Relaxed surfaces of Sc2CrZrGe4Se12 (C2)

Miller indices refer to the conventional cell with roughly a = 8.2 Å, b = 23.3 Å, c = 6.6 Å, beta = 128.6°. A slab's termination, or an adsorbate's site, needn't be the most stable one. Unless it was free, the lattice is the bulk crystal's, which may come from another functional.

A (110) slab (4 Cr, 16 Ge, 8 Sc, 48 Se and 4 Zr atoms), relaxed in r2SCAN+rVV10 with the first 24 atoms held:
80
Lattice="6.473 0 0 -1.3228 24.4879 0 0 0 27.5369" pbc="T T F"
Se 5.675 0.996 11.882
Se 1.777 13.24 11.882
Zr 0.591 7.111 11.979
Zr 3.166 19.355 11.979
Se 4.858 11.617 12.345
Se 0.96 23.861 12.345
Se 1.842 9.457 12.818
Se 4.417 21.701 12.818
Ge 0.591 3.773 12.896
Ge 3.166 16.017 12.896
Se 1.914 5.705 13.782
Se 5.104 7.645 13.755
Se 4.489 17.949 13.782
Se 1.207 19.889 13.755
Ge -0.07 9.568 14.668
Ge 2.505 21.812 14.668
Se 5.223 3.831 14.812
Se 1.325 16.075 14.812
Se 1.98 1.903 15.186
Se 4.555 14.147 15.186
Se 5.372 0.272 15.618
Sc -0.07 6.197 15.594
Se 1.474 12.516 15.618
Sc 2.505 18.441 15.594
Se 0.195 5.701 7.316
Se 2.77 17.945 7.316
Ge 1.21 7.625 8.237
Ge 3.785 19.869 8.237
Se -0.041 2.123 8.583
Se 2.534 14.367 8.583
Se 3.272 0.113 8.884
Se -0.626 12.357 8.884
Sc 0.991 4.529 9.405
Se 2.791 10.796 9.368
Sc 3.566 16.773 9.405
Se -1.107 23.04 9.368
Ge 4.526 1.797 9.971
Se 5.881 8.675 10.03
Ge 0.628 14.041 9.971
Se 1.983 20.919 10.03
Se 2.484 6.578 10.147
Se 5.059 18.822 10.147
Cr 1.245 0.665 10.351
Cr 3.82 12.909 10.351
Sc 0.584 10.957 10.913
Sc 3.16 23.2 10.913
Se 2.557 2.857 10.959
Se 5.132 15.1 10.959
Se 5.638 5.015 11.216
Ge 3.878 9.696 11.221
Se 1.74 17.259 11.216
Ge -0.02 21.94 11.221
Ge 3.128 3.763 16.267
Ge -0.77 16.007 16.267
Se 1.404 8.304 16.365
Se 3.979 20.548 16.365
Cr -0.089 2.477 16.627
Cr 2.486 14.721 16.627
Se 4.318 10.402 16.736
Se 0.42 22.646 16.736
Sc 3.161 0.523 17.196
Sc 5.736 12.767 17.196
Se 1.018 4.597 17.509
Se 4.496 6.819 17.468
Se 3.593 16.841 17.509
Se 0.598 19.062 17.468
Ge 2.466 11.689 17.599
Ge 5.041 23.933 17.599
Se 4.332 2.745 18.115
Zr -0.368 8.773 18.121
Se 0.434 14.989 18.115
Zr 2.207 21.017 18.121
Se 0.979 1.24 18.653
Se 3.554 13.484 18.653
Se 0.659 11.165 19.044
Se 3.234 23.409 19.044
Ge 5.79 5.646 19.252
Ge 1.892 17.89 19.252
Se 0.46 7.599 20.174
Se 3.035 19.843 20.174

A (110) slab (4 Cr, 16 Ge, 8 Sc, 48 Se and 4 Zr atoms), relaxed in r2SCAN+rVV10 with the first 26 atoms held:
80
Lattice="6.473 0 0 -1.3228 24.4879 0 0 0 27.3655" pbc="T T F"
Ge 1.914 2.055 11.839
Se 3.165 7.738 11.76
Ge 4.489 14.299 11.839
Se -0.733 19.982 11.76
Se 3.236 3.987 12.724
Se -0.046 5.926 12.698
Se -0.662 16.231 12.724
Se 2.529 18.17 12.698
Ge 1.252 7.85 13.61
Ge 3.827 20.094 13.61
Se 0.072 2.113 13.755
Se 2.648 14.357 13.755
Se 3.302 0.185 14.129
Se -0.595 12.429 14.129
Sc 1.252 4.479 14.536
Sc 3.827 16.723 14.536
Se 2.797 10.798 14.56
Se -1.101 23.042 14.56
Ge 4.489 1.978 15.223
Ge 0.591 14.222 15.223
Se 5.813 8.699 15.258
Se 1.915 20.943 15.258
Se 2.551 6.663 15.378
Se 5.126 18.906 15.378
Cr 1.252 0.683 15.579
Cr 3.827 12.927 15.579
Se 1.367 0.457 7.445
Se 3.942 12.701 7.445
Se 0.645 10.74 7.851
Se 3.221 22.984 7.851
Se 4.039 9.121 8.312
Se 0.141 21.365 8.312
Sc 2.303 2.635 8.662
Sc 4.878 14.879 8.662
Se 3.401 4.916 8.78
Se -0.497 17.16 8.78
Ge 5.846 0.233 8.878
Ge 1.948 12.477 8.878
Se 0.446 6.964 9.124
Se 3.021 19.207 9.124
Cr 5.07 11.258 9.313
Cr 1.172 23.502 9.313
Sc 1.802 9.276 9.823
Sc 4.377 21.52 9.823
Se 3.734 1.136 10.217
Se 0.402 3.28 10.239
Ge 5.099 8.1 10.191
Se -0.163 13.38 10.217
Se 2.977 15.524 10.239
Ge 1.201 20.344 10.191
Se 3.014 11.528 10.802
Se -0.884 23.772 10.802
Zr 1.953 5.427 10.861
Zr 4.529 17.671 10.861
Se -0.368 9.957 11.296
Se 2.207 22.2 11.296
Sc 0.598 10.975 16.084
Sc 3.173 23.219 16.084
Se 2.444 2.816 16.396
Se 5.794 4.947 16.425
Se 5.019 15.06 16.396
Se 1.896 17.191 16.425
Ge 3.772 9.516 16.466
Ge -0.126 21.76 16.466
Se 5.669 0.987 17.062
Se 1.771 13.231 17.062
Zr 0.547 7.141 17.278
Zr 3.122 19.385 17.278
Se 4.815 11.508 17.554
Se 0.918 23.752 17.554
Se 1.675 9.529 18.135
Se 4.25 21.773 18.135
Ge 0.763 3.935 18.183
Ge 3.339 16.179 18.183
Se 4.873 7.83 18.688
Se 0.975 20.074 18.688
Se 1.92 5.849 19.019
Se 4.496 18.093 19.019
Ge -0.532 9.861 19.346
Ge 2.043 22.105 19.346

A (100) slab (4 Cr, 16 Ge, 8 Sc, 48 Se and 4 Zr atoms), relaxed in r2SCAN+rVV10:
80
Lattice="6.473 0 0 0 23.613 0 0 0 27.8235" pbc="T T F"
Se 0.157 19.985 7.262
Se 3.242 21.548 7.321
Se 0.269 3.733 7.426
Se 3.191 13.855 7.563
Se 3.025 17.555 7.572
Se 6.382 0 7.662
Ge 1.307 5.323 8.832
Ge 1.233 18.533 8.768
Sc 4.436 19.582 8.82
Ge 4.405 12.231 8.922
Cr 1.205 21.742 8.884
Ge 4.488 22.836 8.875
Sc 0.993 2.054 9.161
Zr 4.094 15.532 9.19
Se 5.897 17.517 9.958
Se 2.551 23.585 10.133
Se 5.72 13.838 10.319
Se 2.505 3.795 10.435
Se 2.253 19.882 10.417
Se 5.632 21.469 10.44
Se 2.836 8.068 10.747
Se 5.959 5.903 10.779
Se 5.912 9.77 10.796
Se 2.755 11.659 10.9
Se 5.641 2.027 11.015
Se 2.388 15.614 11.047
Ge 3.916 6.451 12.185
Ge 0.583 0.353 12.309
Zr 0.567 3.906 12.326
Sc 0.629 7.887 12.29
Cr 3.86 9.8 12.303
Ge 0.634 11.251 12.291
Sc 3.841 13.695 12.345
Ge 3.858 17.336 12.378
Se 1.896 1.992 13.662
Se 4.975 11.666 13.722
Se 5.162 15.658 13.679
Se 1.787 5.867 13.758
Se 4.879 7.99 13.816
Se 1.807 9.77 13.82
Se 5.35 19.797 14.009
Se 1.948 21.577 14.004
Se 5.066 3.852 14.147
Se 1.968 17.673 14.067
Se 5.253 23.473 14.104
Se 1.859 13.798 14.163
Ge 6.37 5.529 15.448
Sc 6.387 1.888 15.48
Ge 3.173 12.16 15.517
Zr 3.188 15.712 15.499
Sc 3.126 19.694 15.535
Cr 6.368 21.606 15.523
Ge 3.12 23.057 15.535
Ge 6.312 18.259 15.64
Se 1.369 3.807 16.778
Se 4.587 13.834 16.811
Se 1 23.466 16.925
Se 4.271 17.71 17.045
Se 4.316 21.577 17.029
Se 0.919 19.875 17.078
Se 1.502 8.076 17.41
Se 4.597 9.663 17.386
Se 1.251 15.603 17.391
Se 4.509 2.033 17.507
Se 1.205 11.781 17.695
Se 4.331 5.71 17.868
Zr 6.136 3.725 18.634
Sc 2.763 13.862 18.665
Ge 5.824 0.424 18.904
Cr 2.551 9.936 18.943
Sc 5.792 7.776 19.006
Ge 5.74 11.029 18.951
Ge 2.45 17.131 18.993
Ge 2.523 6.727 19.059
Se 3.848 11.808 20.164
Se 0.563 2.05 20.264
Se 0.731 5.748 20.253
Se 3.487 15.541 20.401
Se 0.514 9.742 20.505
Se 3.599 8.18 20.564

A (10-1) slab (4 Cr, 16 Ge, 8 Sc, 48 Se and 4 Zr atoms), relaxed in r2SCAN+rVV10:
80
Lattice="6.6204 0 0 0 23.613 0 0 0 27.6515" pbc="T T F"
Se 5.024 14.161 7.399
Se 4.738 17.807 7.528
Se 1.401 19.821 7.527
Se 4.724 21.723 7.523
Se 1.655 3.481 7.596
Se 1.217 0.215 7.853
Ge 5.927 12.598 8.898
Ge 2.645 18.146 8.931
Ge 2.657 5.117 8.979
Zr 5.708 19.732 9.004
Sc 2.439 21.679 9.083
Ge 5.905 23.12 9.135
Sc 5.76 15.847 9.167
Cr 2.425 1.979 9.287
Se 3.983 3.628 10.358
Se 0.583 13.999 10.441
Se 3.801 0.102 10.465
Se 4.214 7.859 10.618
Se 0.934 9.823 10.554
Se 3.576 19.757 10.597
Se 0.94 5.878 10.701
Se 4.199 11.939 10.676
Se 0.26 17.869 10.727
Se 0.262 21.597 10.711
Se 3.87 15.554 10.942
Se 0.668 2.071 10.977
Zr 1.973 8.008 12.133
Sc 5.306 9.825 12.076
Ge 2.016 11.486 12.121
Cr 5.298 13.723 12.145
Ge 5.37 6.264 12.167
Ge 2.01 0.494 12.336
Sc 2.083 3.912 12.294
Ge 5.252 16.992 12.252
Se 6.438 11.896 13.505
Se 6.598 15.527 13.54
Se 6.408 7.969 13.67
Se 3.094 9.846 13.671
Se 3.287 2.008 13.775
Se 3.069 6.016 13.819
Se 3.627 17.821 13.836
Se 3.409 13.813 13.879
Se 0.288 19.776 13.983
Se 3.602 21.652 13.982
Se 0.258 0.089 14.147
Se 0.098 3.721 14.115
Ge 4.684 12.295 15.319
Ge 1.443 5.186 15.402
Sc 4.612 15.716 15.36
Cr 1.398 1.916 15.509
Ge 1.326 18.071 15.486
Zr 4.723 19.813 15.521
Ge 4.679 23.291 15.533
Sc 1.39 21.631 15.577
Se 2.826 3.747 16.712
Se 6.026 13.876 16.677
Se 6.435 6.062 16.927
Se 6.433 9.791 16.945
Se 2.498 0.132 16.976
Se 5.756 17.684 16.953
Se 2.482 19.666 17.035
Se 3.118 7.953 17.058
Se 5.762 21.629 17.1
Se 6.114 2.19 17.213
Se 2.889 11.911 17.197
Se 2.712 15.435 17.296
Cr 4.27 13.788 18.369
Sc 0.935 4.039 18.486
Ge 0.791 11.31 18.522
Sc 4.255 9.874 18.574
Ge 4.05 6.34 18.723
Zr 0.986 7.922 18.651
Ge 4.038 16.925 18.674
Ge 0.768 0.789 18.758
Se 5.482 12.024 19.801
Se 1.957 5.999 20.126
Se 5.294 8.015 20.128
Se 1.97 9.915 20.134
Se 5.039 15.291 20.059
Se 1.671 2.353 20.255

A (11-1) slab (4 Cr, 16 Ge, 8 Sc, 48 Se and 4 Zr atoms), relaxed in r2SCAN+rVV10 with the first 24 atoms held:
80
Lattice="6.6204 0 0 1.2933 24.45 0 0 0 27.3175" pbc="T T F"
Se 1.102 7.278 11.943
Se 5.059 19.503 11.943
Cr 2.664 1.075 11.956
Cr 6.62 13.3 11.956
Se 4.384 9.086 12.448
Se 1.721 21.311 12.448
Ge 2.664 4.283 12.818
Ge 6.62 16.508 12.818
Se 1.117 11.13 12.856
Se 5.073 23.355 12.856
Se 0.755 0.726 13.625
Se 4.711 12.951 13.625
Se 3.973 2.455 13.692
Se 1.31 14.68 13.692
Se 0.866 4.499 14.594
Se 4.822 16.724 14.594
Ge 5.974 11.18 14.67
Ge 3.31 23.405 14.67
Se 4.225 6.436 15.075
Se 1.561 18.661 15.075
Sc 2.017 2.165 15.532
Se 0.943 8.254 15.543
Sc 5.974 14.39 15.532
Se 4.9 20.479 15.543
Se 2.393 2.603 7.417
Se 6.35 14.828 7.417
Ge 3.221 0.734 8.54
Se 2.182 6.139 8.493
Ge 7.178 12.959 8.54
Se 6.138 18.364 8.493
Se 5.52 8.087 8.944
Se 2.856 20.312 8.944
Se 2.223 9.912 9.433
Se 6.179 22.137 9.433
Sc 3.148 3.833 9.551
Sc 7.105 16.058 9.551
Ge 6.74 6.154 9.948
Ge 4.076 18.379 9.948
Se 5.474 11.909 10.123
Se 2.811 24.134 10.123
Se 4.558 1.679 10.329
Se 1.894 13.904 10.329
Zr 3.241 7.688 10.4
Zr 7.198 19.913 10.4
Sc 6.58 9.489 10.917
Sc 3.916 21.714 10.917
Se 1.273 3.133 11.213
Se 5.23 15.358 11.213
Ge 3.319 11.037 11.373
Ge 7.276 23.262 11.373
Se 4.414 5.347 11.48
Se 1.75 17.572 11.48
Se 4.25 10.23 16.112
Se 1.586 22.455 16.112
Ge 5.313 4.491 16.16
Ge 2.649 16.716 16.16
Se 0.697 12.219 16.4
Se 4.654 24.444 16.4
Zr 2.044 6.106 16.626
Zr 6.001 18.331 16.626
Sc 5.366 7.898 17.09
Sc 2.703 20.123 17.09
Se 6.666 1.395 17.263
Se 4.003 13.62 17.263
Se 3.133 3.674 17.538
Ge 1.893 9.412 17.542
Se 7.09 15.899 17.538
Ge 5.849 21.637 17.542
Cr 5.47 11.682 17.909
Cr 2.806 23.907 17.909
Se 6.424 5.629 18.07
Se 3.76 17.854 18.07
Se 3.092 7.453 18.589
Se 7.049 19.678 18.589
Se 6.44 9.532 18.92
Se 3.777 21.757 18.92
Ge 1.417 2.449 18.95
Ge 5.374 14.674 18.95
Se 2.345 0.507 19.904
Se 6.302 12.732 19.904
